Relaxed structures from a DFT study of S at the coincidence interface of Rh(111) with O-terminated α-quartz SiO2(0001)

They can include metastable forms and reference structures, such as a clean host or a free molecule. Learned potentials proposed many of the starting structures, and made any amorphous part.

A periodic cell (O48Rh91SSi20), relaxed in r2SCAN with the first 25 atoms held:
160
Lattice="9.4058 2.3273 0 -6.7184 6.982 0 1.2485 0.1723 25.9086" pbc="T T T"
Si 6.759 2.801 22.11
Si -1.368 5.138 22.058
Si 3.538 5.823 22.062
Si 2.086 1.313 22.208
O 3.373 4.377 22.746
O -1.417 3.805 22.944
O 6.399 4.162 22.872
O -1.533 6.417 23.088
O -4.511 6.906 23.083
O 6.554 1.607 23.213
O 1.36 2.375 23.244
O 3.611 6.901 23.314
Rh -2.983 6.443 24.559
Rh 3.714 4.147 24.734
Rh -0.254 1.803 24.829
Rh 5.121 1.808 24.815
Rh 1.062 4.144 24.845
Rh 6.403 4.155 24.824
Rh -0.327 6.392 24.82
Rh 5.032 6.444 24.834
Rh 1.053 8.769 24.837
Rh 3.719 8.832 24.817
Rh 2.431 1.874 24.937
Rh -1.655 4.065 24.865
Rh 2.333 6.461 24.858
Rh 2.513 0.874 1.048
Rh 3.83 3.205 1.036
Rh 6.525 3.214 1.039
Rh -0.213 5.521 1.03
Rh 5.146 5.529 1.049
Rh 1.159 7.868 1.047
Rh -0.186 0.857 1.107
Rh -1.558 3.204 1.104
Rh 1.163 3.211 1.112
Rh -2.917 5.527 1.055
Rh 2.484 5.523 1.114
Rh -1.541 7.841 1.118
Rh 3.849 7.863 1.058
Rh 7.87 2.406 3.243
Rh -4.228 4.751 3.241
Rh -0.192 2.413 3.268
Rh 2.498 2.411 3.258
Rh 5.188 2.407 3.274
Rh -1.549 4.731 3.276
Rh 1.146 4.748 3.27
Rh 3.838 4.738 3.26
Rh 6.529 4.731 3.266
Rh -5.564 7.065 3.263
Rh -2.87 7.064 3.287
Rh -0.196 7.059 3.254
Rh 2.493 7.063 3.289
Rh 1.158 1.645 5.47
Rh 3.843 1.642 5.47
Rh 6.531 1.642 5.46
Rh -2.877 3.962 5.462
Rh -0.185 3.971 5.456
Rh 2.498 3.968 5.462
Rh 5.186 3.967 5.452
Rh 7.879 3.963 5.461
Rh -4.222 6.297 5.467
Rh -1.527 6.293 5.462
Rh 1.165 6.3 5.465
Rh 3.84 6.293 5.461
Rh 2.501 8.626 5.469
Rh -1.525 3.199 7.647
Rh -0.17 5.532 7.636
Rh 5.186 5.533 7.633
Rh -0.179 0.872 7.669
Rh 2.492 0.87 7.662
Rh 1.154 3.203 7.678
Rh 3.845 3.206 7.654
Rh 6.543 3.201 7.657
Rh -2.873 5.519 7.653
Rh 2.497 5.518 7.705
Rh 3.842 7.842 7.669
Rh -1.524 7.851 7.663
Rh 1.174 7.859 7.657
Rh 5.202 2.435 9.792
Rh -1.498 4.71 9.847
Rh 6.528 4.728 9.845
Rh -2.857 7.06 9.794
Rh -0.169 7.071 9.808
Rh 5.203 7.068 9.816
Rh -0.216 2.425 9.863
Rh 2.5 2.424 9.88
Rh 7.873 2.409 9.901
Rh 1.188 4.752 9.913
Rh 3.824 4.75 9.854
Rh -5.56 7.055 9.887
Rh 2.515 7.071 9.939
S 1.577 1.381 11.78
Rh -2.813 3.971 11.947
Rh 5.19 3.986 11.949
Rh -1.528 6.259 11.904
Rh 3.887 1.612 11.953
Rh 6.52 1.687 11.993
Rh -0.165 4.047 12.044
Rh 7.851 3.99 12.029
Rh 3.912 6.361 12.037
Rh -4.186 6.285 12.115
Rh 1.12 6.419 12.08
Rh 2.489 8.646 12.067
Rh 2.537 4.085 12.24
O 5.473 6.005 13.634
O 5.106 1.422 13.733
O 3.958 3.722 13.749
O 1.13 4.068 13.769
O 8.004 4.087 13.972
O 2.703 8.77 14.008
O 0.401 6.595 14.144
O -3.694 6.23 14.292
Rh -1.643 6.526 14.35
Si 4.444 2.567 14.766
Si 8.93 3.083 14.838
Si -3.612 4.687 14.847
Si 1.166 5.329 14.827
O -1.999 4.699 15.333
O 2.631 5.828 15.278
O 0.779 1.606 15.431
O 3.359 1.794 15.669
O 5.6 3.153 15.709
O 8.123 2.538 16.141
O 4.999 6.512 16.142
O 0.427 4.858 16.195
Si 1.98 1.503 16.482
Si 3.51 6.072 16.61
Si -1.07 4.614 16.718
Si 6.662 2.565 16.78
O -4.789 7.044 17.229
O -0.52 8.053 17.181
O -1.266 3.155 17.33
O 3.508 4.705 17.459
O 1.886 2.617 17.647
O 3.008 7.274 17.562
O -1.482 5.754 17.79
O 6.628 3.489 18.099
Si 3.756 8.508 18.307
Si -0.961 7.155 18.449
Si 2.602 3.806 18.457
Si 7.313 4.861 18.582
O 9.294 2.365 19.023
O 6.178 5.905 18.99
O 1.427 4.659 19.147
O -2.16 7.858 19.272
O 0.299 6.956 19.441
O 4.755 8.002 19.466
O 3.577 3.27 19.613
O -1.089 2.296 19.825
Si 1.057 5.778 20.248
Si 5.683 6.89 20.161
Si 4.368 2.083 20.348
Si 9.108 3.301 20.327
O 5.813 2.597 20.819
O 1.175 1.293 20.88
O -2.482 5.279 20.896
O 2.365 6.291 21.033
O 4.9 5.997 21.231
O 0.075 5.175 21.357
O 8.277 2.648 21.545
O 3.572 1.617 21.671

A periodic cell (O48Rh91SSi20), relaxed in r2SCAN with the first 25 atoms held:
160
Lattice="9.4058 2.3273 0 -6.7184 6.982 0 1.2485 0.1723 25.9086" pbc="T T T"
Si 6.759 2.801 22.11
Si -1.368 5.138 22.058
Si 3.538 5.823 22.062
Si 2.086 1.313 22.208
O 3.373 4.377 22.746
O -1.417 3.805 22.944
O 6.399 4.162 22.872
O -1.533 6.417 23.088
O -4.511 6.906 23.083
O 6.554 1.607 23.213
O 1.36 2.375 23.244
O 3.611 6.901 23.314
Rh -2.983 6.443 24.559
Rh 3.714 4.147 24.734
Rh -0.254 1.803 24.829
Rh 5.121 1.808 24.815
Rh 1.062 4.144 24.845
Rh 6.403 4.155 24.824
Rh -0.327 6.392 24.82
Rh 5.032 6.444 24.834
Rh 1.053 8.769 24.837
Rh 3.719 8.832 24.817
Rh 2.431 1.874 24.937
Rh -1.655 4.065 24.865
Rh 2.333 6.461 24.858
Rh 2.506 0.87 1.048
Rh 3.823 3.2 1.038
Rh 6.519 3.211 1.04
Rh -0.22 5.516 1.032
Rh 5.139 5.526 1.049
Rh 1.151 7.865 1.048
Rh -0.195 0.854 1.108
Rh -1.565 3.201 1.109
Rh 1.155 3.206 1.114
Rh -2.923 5.524 1.055
Rh 2.476 5.518 1.113
Rh -1.548 7.836 1.12
Rh 3.841 7.857 1.061
Rh 7.852 2.398 3.246
Rh -4.245 4.744 3.241
Rh -0.209 2.403 3.275
Rh 2.481 2.401 3.265
Rh 5.172 2.399 3.277
Rh -1.562 4.725 3.281
Rh 1.132 4.738 3.274
Rh 3.822 4.725 3.255
Rh 6.511 4.725 3.269
Rh -5.58 7.056 3.261
Rh -2.886 7.057 3.292
Rh -0.212 7.052 3.256
Rh 2.477 7.053 3.291
Rh 1.136 1.629 5.469
Rh 3.82 1.627 5.483
Rh 6.504 1.628 5.468
Rh -2.904 3.947 5.455
Rh 7.848 3.946 5.465
Rh -0.209 3.961 5.458
Rh 2.479 3.955 5.467
Rh 5.157 3.951 5.46
Rh -4.244 6.282 5.47
Rh -1.55 6.281 5.469
Rh 1.142 6.288 5.47
Rh 3.819 6.281 5.469
Rh 2.477 8.608 5.467
Rh -1.537 3.181 7.647
Rh -2.893 5.487 7.65
Rh -0.2 5.523 7.646
Rh 5.165 5.511 7.634
Rh -0.207 0.858 7.656
Rh 2.465 0.851 7.669
Rh 1.118 3.191 7.668
Rh 3.808 3.181 7.678
Rh 6.52 3.185 7.662
Rh 2.471 5.497 7.699
Rh -1.556 7.838 7.682
Rh 1.14 7.84 7.665
Rh 3.813 7.831 7.682
Rh 5.164 2.429 9.846
Rh 6.488 4.713 9.837
Rh -5.611 7.031 9.844
Rh -2.894 7.046 9.824
Rh 5.156 7.049 9.817
Rh -0.204 7.069 9.84
Rh -0.239 2.388 9.855
Rh 2.443 2.419 9.908
Rh 7.824 2.386 9.907
Rh -1.536 4.697 9.854
Rh 1.146 4.738 9.906
Rh 3.79 4.737 9.866
Rh 2.472 7.054 9.947
S 3.357 1.343 11.708
Rh -2.878 3.966 11.942
Rh 5.167 3.983 11.947
Rh -1.521 6.217 11.934
Rh 6.43 1.674 12.044
Rh -0.187 3.953 12.038
Rh 7.79 3.999 12.022
Rh 3.837 6.333 12.043
Rh 1.086 1.551 12.079
Rh -4.205 6.239 12.086
Rh 1.092 6.394 12.083
Rh 2.435 8.606 12.058
Rh 2.455 4.053 12.215
O 3.982 3.614 13.614
O 5.447 6.014 13.657
O 9.78 2.497 13.756
O 1.18 4.033 13.829
O 5.381 1.432 13.856
O 7.918 4.358 13.982
O 0.495 6.566 14.137
O -3.612 6.234 14.276
Rh -1.546 6.531 14.353
Si 4.476 2.526 14.701
Si 8.909 3.401 14.812
Si -3.552 4.699 14.843
Si 1.241 5.307 14.853
O -1.936 4.701 15.325
O 2.72 5.794 15.285
O 3.281 1.794 15.513
O 0.643 1.857 15.653
O 5.481 3.214 15.763
O 8.052 2.512 15.873
O 0.482 4.915 16.234
O 5.064 6.566 16.162
Si 1.992 1.592 16.484
Si 3.577 6.113 16.62
Si 6.661 2.592 16.685
Si -1.026 4.664 16.725
O -0.473 8.08 17.144
O -4.794 7.112 17.189
O -1.21 3.219 17.363
O 3.015 7.35 17.49
O 3.593 4.807 17.552
O 2.062 2.666 17.674
O -1.477 5.811 17.773
O 6.752 3.495 18.015
Si 3.78 8.551 18.27
Si -0.946 7.213 18.426
Si 2.673 3.885 18.506
Si 7.356 4.875 18.573
O 9.318 2.381 19.014
O 6.188 5.876 18.995
O 1.441 4.702 19.14
O -2.155 7.936 19.222
O 0.289 6.991 19.445
O 4.79 8.002 19.402
O 3.601 3.358 19.702
O -1.075 2.299 19.834
Si 5.689 6.89 20.141
Si 1.05 5.808 20.248
Si 9.114 3.299 20.329
Si 4.372 2.111 20.355
O 5.829 2.593 20.815
O 1.182 1.288 20.88
O -2.483 5.279 20.892
O 2.354 6.307 21.049
O 4.886 6.018 21.214
O 0.07 5.184 21.347
O 8.28 2.647 21.545
O 3.576 1.605 21.664

A periodic cell (O48Rh91SSi20), relaxed in r2SCAN with the first 25 atoms held:
160
Lattice="9.4058 2.3273 0 -6.7184 6.982 0 1.2485 0.1723 25.9086" pbc="T T T"
Si 6.759 2.801 22.11
Si -1.368 5.138 22.058
Si 3.538 5.823 22.062
Si 2.086 1.313 22.208
O 3.373 4.377 22.746
O -1.417 3.805 22.944
O 6.399 4.162 22.872
O -1.533 6.417 23.088
O -4.511 6.906 23.083
O 6.554 1.607 23.213
O 1.36 2.375 23.244
O 3.611 6.901 23.314
Rh -2.983 6.443 24.559
Rh 3.714 4.147 24.734
Rh -0.254 1.803 24.829
Rh 5.121 1.808 24.815
Rh 1.062 4.144 24.845
Rh 6.403 4.155 24.824
Rh -0.327 6.392 24.82
Rh 5.032 6.444 24.834
Rh 1.053 8.769 24.837
Rh 3.719 8.832 24.817
Rh 2.431 1.874 24.937
Rh -1.655 4.065 24.865
Rh 2.333 6.461 24.858
Rh 2.504 0.872 1.047
Rh 3.821 3.201 1.035
Rh 6.517 3.211 1.038
Rh -0.222 5.52 1.031
Rh 5.138 5.528 1.048
Rh 1.152 7.867 1.046
Rh -0.196 0.855 1.104
Rh -1.566 3.202 1.105
Rh 1.151 3.208 1.111
Rh -2.926 5.524 1.051
Rh 2.474 5.52 1.113
Rh -1.55 7.837 1.119
Rh 3.84 7.858 1.061
Rh 7.851 2.4 3.243
Rh -4.248 4.748 3.242
Rh -0.211 2.408 3.267
Rh 2.478 2.407 3.257
Rh 5.169 2.404 3.272
Rh -1.567 4.728 3.277
Rh 1.127 4.743 3.269
Rh 3.819 4.732 3.254
Rh 6.508 4.728 3.266
Rh -5.585 7.06 3.258
Rh -2.889 7.062 3.288
Rh -0.217 7.054 3.256
Rh 2.472 7.057 3.292
Rh 1.129 1.639 5.464
Rh 3.81 1.638 5.477
Rh 6.497 1.64 5.453
Rh -2.913 3.953 5.457
Rh -0.217 3.964 5.455
Rh 2.47 3.962 5.46
Rh 5.156 3.961 5.453
Rh 7.846 3.958 5.456
Rh -4.251 6.29 5.462
Rh -1.561 6.282 5.471
Rh 1.136 6.295 5.464
Rh 3.813 6.287 5.47
Rh 2.473 8.62 5.465
Rh -2.894 5.507 7.642
Rh -0.195 5.522 7.636
Rh 5.152 5.521 7.644
Rh -0.221 0.862 7.659
Rh 2.455 0.858 7.665
Rh -1.551 3.181 7.654
Rh 1.12 3.192 7.67
Rh 3.801 3.186 7.651
Rh 6.502 3.189 7.663
Rh 2.467 5.508 7.697
Rh -1.556 7.844 7.657
Rh 3.805 7.837 7.678
Rh 1.13 7.851 7.65
Rh 5.133 2.428 9.806
Rh -1.538 4.694 9.835
Rh 6.474 4.712 9.85
Rh -2.912 7.049 9.793
Rh -5.574 7.054 9.845
Rh -0.231 7.061 9.806
Rh 5.179 7.061 9.825
Rh -0.223 2.392 9.866
Rh 2.447 2.394 9.91
Rh 7.815 2.407 9.883
Rh 1.144 4.72 9.889
Rh 3.793 4.718 9.85
Rh 2.462 7.059 9.908
Rh 3.796 1.568 11.922
Rh -2.852 3.947 11.932
Rh -1.608 6.239 11.892
S 3.336 6.602 11.936
Rh 1.141 1.562 12.047
Rh 6.444 1.698 11.99
Rh -0.198 3.998 12.03
Rh 5.147 4.001 11.99
Rh 7.804 4.015 12.033
Rh -4.231 6.199 12.08
Rh 1.017 6.424 12.112
Rh 2.456 8.701 12.07
Rh 2.421 3.942 12.251
O 4.981 1.405 13.704
O 3.9 3.732 13.74
O 5.71 5.852 13.68
O 9.872 2.582 13.752
O 1.098 4.123 13.832
O 7.933 4.336 13.991
O 0.364 6.65 14.169
O -3.702 6.123 14.252
Rh -1.684 6.523 14.344
Si 4.364 2.559 14.748
Si 8.946 3.412 14.818
Si -3.531 4.59 14.84
Si 1.16 5.402 14.857
O 2.642 5.918 15.243
O -1.944 4.743 15.397
O 3.239 1.836 15.646
O 0.618 1.9 15.706
O 5.556 3.088 15.677
O 8.117 2.459 15.854
O 5.037 6.467 16.134
O 0.472 4.975 16.266
Si 1.929 1.585 16.574
Si 3.534 6.075 16.584
Si 6.72 2.537 16.656
Si -1.024 4.7 16.78
O -4.851 7.067 17.184
O -0.408 8.044 17.166
O -1.189 3.248 17.402
O 3.491 4.693 17.41
O 3.032 7.263 17.552
O 1.966 2.589 17.826
O -1.485 5.826 17.845
O 6.767 3.499 17.947
Si 3.768 8.501 18.293
Si 2.628 3.877 18.51
Si -0.944 7.236 18.461
Si 7.353 4.86 18.565
O 9.302 2.326 19.036
O 6.168 5.838 18.998
O 1.435 4.758 19.129
O -2.164 8.002 19.197
O 4.81 7.999 19.413
O 0.263 7.029 19.516
O 3.607 3.426 19.701
O -1.091 2.258 19.831
Si 5.698 6.872 20.142
Si 4.363 2.161 20.348
Si 9.109 3.27 20.335
Si 1.045 5.83 20.27
O 5.826 2.62 20.811
O 1.175 1.274 20.882
O -2.466 5.265 20.876
O 2.359 6.322 21.055
O 4.893 6.017 21.226
O 0.081 5.174 21.364
O 3.566 1.628 21.646
O 8.28 2.627 21.558

A periodic cell (O48Rh91SSi20), relaxed in r2SCAN with the first 25 atoms held:
160
Lattice="9.4058 2.3273 0 -6.7184 6.982 0 1.2485 0.1723 25.9086" pbc="T T T"
Si 6.759 2.801 22.11
Si -1.368 5.138 22.058
Si 3.538 5.823 22.062
Si 2.086 1.313 22.208
O 3.373 4.377 22.746
O -1.417 3.805 22.944
O 6.399 4.162 22.872
O -1.533 6.417 23.088
O -4.511 6.906 23.083
O 6.554 1.607 23.213
O 1.36 2.375 23.244
O 3.611 6.901 23.314
Rh -2.983 6.443 24.559
Rh 3.714 4.147 24.734
Rh -0.254 1.803 24.829
Rh 5.121 1.808 24.815
Rh 1.062 4.144 24.845
Rh 6.403 4.155 24.824
Rh -0.327 6.392 24.82
Rh 5.032 6.444 24.834
Rh 1.053 8.769 24.837
Rh 3.719 8.832 24.817
Rh 2.431 1.874 24.937
Rh -1.655 4.065 24.865
Rh 2.333 6.461 24.858
Rh 2.511 0.865 1.046
Rh 3.827 3.196 1.036
Rh 6.523 3.206 1.04
Rh -0.215 5.513 1.032
Rh 5.145 5.522 1.048
Rh 1.157 7.86 1.049
Rh -0.188 0.848 1.106
Rh -1.559 3.195 1.106
Rh 1.159 3.201 1.113
Rh -2.918 5.518 1.054
Rh 2.481 5.513 1.114
Rh -1.543 7.83 1.118
Rh 3.847 7.85 1.06
Rh 7.864 2.388 3.244
Rh -4.233 4.733 3.244
Rh -0.195 2.394 3.27
Rh 2.495 2.392 3.261
Rh 5.185 2.391 3.273
Rh -1.551 4.712 3.279
Rh 1.143 4.729 3.27
Rh 3.834 4.718 3.254
Rh 6.522 4.714 3.269
Rh -5.57 7.047 3.259
Rh -2.874 7.044 3.288
Rh -0.202 7.041 3.257
Rh 2.488 7.045 3.294
Rh 1.151 1.621 5.472
Rh 3.832 1.614 5.471
Rh 6.522 1.617 5.461
Rh -2.891 3.936 5.465
Rh -0.198 3.944 5.46
Rh 2.493 3.94 5.46
Rh 5.178 3.941 5.457
Rh 7.869 3.94 5.462
Rh -4.224 6.269 5.464
Rh -1.535 6.263 5.468
Rh 1.157 6.271 5.468
Rh 3.835 6.266 5.469
Rh 2.497 8.597 5.465
Rh -0.181 5.498 7.645
Rh 5.176 5.493 7.646
Rh -0.197 0.83 7.657
Rh 2.486 0.834 7.672
Rh -1.527 3.154 7.667
Rh 1.143 3.158 7.661
Rh 3.828 3.163 7.657
Rh 6.531 3.155 7.67
Rh -2.871 5.479 7.664
Rh 2.487 5.482 7.695
Rh -1.54 7.82 7.654
Rh 1.159 7.818 7.652
Rh 3.837 7.819 7.674
Rh 5.168 2.395 9.803
Rh 3.813 4.693 9.845
Rh 6.51 4.686 9.847
Rh -5.542 7.033 9.845
Rh -2.864 7.017 9.813
Rh -0.182 7.02 9.834
Rh 5.186 7.037 9.823
Rh -0.193 2.368 9.878
Rh 2.478 2.364 9.919
Rh 7.867 2.389 9.879
Rh -1.515 4.672 9.862
Rh 1.174 4.657 9.881
Rh 2.519 7.02 9.925
S 1.201 6.819 11.789
Rh 3.851 1.568 11.925
Rh 6.495 1.663 12.021
Rh -2.843 3.927 11.952
Rh -0.167 3.941 12.022
Rh 5.149 3.943 11.961
Rh 7.838 3.99 12.038
Rh -1.552 6.213 11.961
Rh 3.913 6.269 12.049
Rh 1.179 1.545 12.055
Rh -4.182 6.251 12.069
Rh 2.548 8.617 12.081
Rh 2.505 3.896 12.256
O 1.058 4.459 13.646
O 5.469 5.955 13.646
O 4.911 1.444 13.725
O 9.844 2.604 13.743
O 3.863 3.781 13.812
O 7.901 4.369 13.999
O -3.778 6.177 14.235
Rh -1.765 6.583 14.395
O 0.188 6.89 14.497
Si 4.341 2.594 14.793
Si 8.931 3.446 14.816
Si -3.634 4.66 14.845
Si 1.051 5.586 14.849
O 2.56 6.038 15.24
O -2.037 4.751 15.374
O 3.249 1.845 15.711
O 0.639 1.942 15.655
O 5.566 3.101 15.688
O 8.133 2.517 15.892
O 4.96 6.508 16.139
O 0.436 4.877 16.191
Si 1.902 1.591 16.581
Si 3.455 6.102 16.584
Si 6.723 2.549 16.675
Si -1.059 4.683 16.732
O -4.91 7.062 17.164
O -0.395 8.062 17.192
O 3.416 4.682 17.349
O -1.24 3.236 17.366
O 2.991 7.251 17.615
O -1.48 5.826 17.799
O 1.917 2.568 17.855
O 6.737 3.502 17.976
Si 3.741 8.508 18.307
Si 2.607 3.866 18.495
Si -0.947 7.225 18.454
Si 7.331 4.872 18.564
O 9.284 2.347 19.045
O 6.152 5.861 18.993
O 1.432 4.748 19.139
O -2.171 7.979 19.199
O 4.804 8.027 19.42
O 0.249 7.009 19.52
O 3.629 3.422 19.656
O -1.099 2.286 19.825
Si 5.69 6.892 20.142
Si 4.364 2.157 20.333
Si 9.101 3.299 20.337
Si 1.043 5.823 20.275
O 5.824 2.614 20.813
O 1.168 1.291 20.886
O -2.464 5.271 20.875
O 2.357 6.32 21.058
O 4.891 6.029 21.226
O 0.086 5.167 21.376
O 3.559 1.639 21.635
O 8.28 2.647 21.56

A periodic cell (O48Rh91SSi20), relaxed in r2SCAN with the first 25 atoms held:
160
Lattice="9.4058 2.3273 0 -6.7184 6.982 0 1.2485 0.1723 25.9086" pbc="T T T"
Si 6.759 2.801 22.11
Si -1.368 5.138 22.058
Si 3.538 5.823 22.062
Si 2.086 1.313 22.208
O 3.373 4.377 22.746
O -1.417 3.805 22.944
O 6.399 4.162 22.872
O -1.533 6.417 23.088
O -4.511 6.906 23.083
O 6.554 1.607 23.213
O 1.36 2.375 23.244
O 3.611 6.901 23.314
Rh -2.983 6.443 24.559
Rh 3.714 4.147 24.734
Rh -0.254 1.803 24.829
Rh 5.121 1.808 24.815
Rh 1.062 4.144 24.845
Rh 6.403 4.155 24.824
Rh -0.327 6.392 24.82
Rh 5.032 6.444 24.834
Rh 1.053 8.769 24.837
Rh 3.719 8.832 24.817
Rh 2.431 1.874 24.937
Rh -1.655 4.065 24.865
Rh 2.333 6.461 24.858
Rh 2.511 0.869 1.045
Rh 3.826 3.199 1.035
Rh 6.523 3.209 1.04
Rh -0.217 5.516 1.029
Rh 5.145 5.525 1.048
Rh 1.156 7.864 1.048
Rh -0.189 0.849 1.103
Rh -1.558 3.199 1.106
Rh 1.159 3.205 1.114
Rh -2.918 5.521 1.053
Rh 2.481 5.518 1.114
Rh -1.543 7.835 1.119
Rh 3.848 7.855 1.06
Rh 7.866 2.396 3.244
Rh -4.232 4.741 3.241
Rh -0.196 2.403 3.268
Rh 2.495 2.402 3.258
Rh 5.186 2.399 3.273
Rh -1.55 4.72 3.279
Rh 1.146 4.736 3.273
Rh 3.835 4.725 3.254
Rh 6.523 4.722 3.268
Rh -0.199 7.048 3.254
Rh -5.568 7.055 3.258
Rh -2.873 7.054 3.286
Rh 2.49 7.052 3.291
Rh 1.158 1.632 5.457
Rh 3.835 1.624 5.469
Rh 6.522 1.627 5.459
Rh -2.891 3.948 5.46
Rh -0.196 3.959 5.462
Rh 2.5 3.951 5.469
Rh 5.181 3.952 5.457
Rh 7.872 3.95 5.457
Rh -4.228 6.282 5.467
Rh -1.54 6.277 5.462
Rh 1.16 6.286 5.462
Rh 3.838 6.281 5.47
Rh 2.5 8.61 5.465
Rh -0.187 0.854 7.647
Rh -0.184 5.503 7.623
Rh 5.178 5.505 7.642
Rh 1.162 7.831 7.649
Rh 2.484 0.855 7.67
Rh -1.533 3.163 7.663
Rh 1.137 3.184 7.666
Rh 3.822 3.184 7.652
Rh 6.531 3.17 7.666
Rh -2.876 5.491 7.656
Rh 2.485 5.495 7.696
Rh -1.535 7.833 7.66
Rh 3.829 7.828 7.69
Rh 5.156 2.399 9.821
Rh 7.864 2.379 9.848
Rh -5.542 7.045 9.847
Rh -2.886 7.041 9.806
Rh -0.202 7.021 9.786
Rh 5.184 7.047 9.824
Rh -0.186 2.396 9.864
Rh 2.476 2.389 9.912
Rh -1.515 4.678 9.852
Rh 1.178 4.72 9.899
Rh 3.803 4.714 9.859
Rh 6.491 4.697 9.851
Rh 2.501 7.031 9.95
Rh 3.851 1.567 11.927
S 7.048 1.827 11.871
Rh -2.841 3.94 11.946
Rh -1.581 6.23 11.906
Rh 1.19 1.56 12.046
Rh 5.153 3.927 11.974
Rh -0.151 4.02 12.031
Rh 3.894 6.307 12.043
Rh 7.861 4.018 12.061
Rh -4.157 6.265 12.085
Rh 1.023 6.503 12.07
Rh 2.617 8.597 12.089
Rh 2.476 3.998 12.24
O 5.46 5.966 13.642
O 4.825 1.393 13.729
O 0.478 0.298 13.762
O 3.887 3.756 13.767
O 1.109 4.153 13.796
O 7.935 4.406 14.022
O 0.336 6.671 14.147
O -3.729 6.181 14.269
Rh -1.718 6.531 14.339
Si 4.311 2.558 14.772
Si 8.941 3.447 14.824
Si 1.13 5.428 14.832
Si -3.612 4.647 14.85
O 2.602 5.948 15.255
O -2.009 4.71 15.367
O 0.596 1.926 15.738
O 3.207 1.886 15.731
O 5.543 3.075 15.662
O 8.106 2.469 15.832
O 4.988 6.492 16.149
O 0.42 4.967 16.219
Si 1.891 1.593 16.622
Si 6.71 2.535 16.639
Si 3.489 6.071 16.601
Si -1.071 4.696 16.746
O -4.893 7.056 17.189
O -0.401 8.04 17.157
O -1.216 3.255 17.395
O 3.448 4.667 17.39
O 3.001 7.241 17.597
O -1.518 5.837 17.804
O 1.913 2.566 17.899
O 6.756 3.497 17.933
Si 3.747 8.49 18.312
Si -0.957 7.233 18.442
Si 2.609 3.866 18.525
Si 7.338 4.856 18.557
O 6.15 5.832 18.996
O 9.285 2.319 19.053
O 1.429 4.765 19.138
O 4.548 1.027 19.182
O 4.806 8.001 19.423
O 0.238 7.016 19.509
O 3.617 3.436 19.701
O 8.302 4.585 19.823
Si 5.696 6.87 20.143
Si 4.364 2.161 20.342
Si 9.103 3.278 20.34
Si 1.04 5.838 20.274
O 5.829 2.613 20.81
O 1.169 1.283 20.885
O -2.459 5.258 20.869
O 2.359 6.329 21.055
O 4.896 6.017 21.232
O 0.087 5.181 21.378
O 3.564 1.626 21.638
O 8.282 2.636 21.567
